Relaxed crystal structures

NaTl2IrF6 (Fm-3m), relaxed in r2SCAN:
{"group": "Fm-3m", "cell": {"a": 8.517}, "sites": [["Na", "4a", 0, 0, 0], ["Tl", "8c", 0.25, 0.25, 0.25], ["Ir", "4b", 0.5, 0.5, 0.5], ["F", "24e", 0.2632, 0, 0]]}
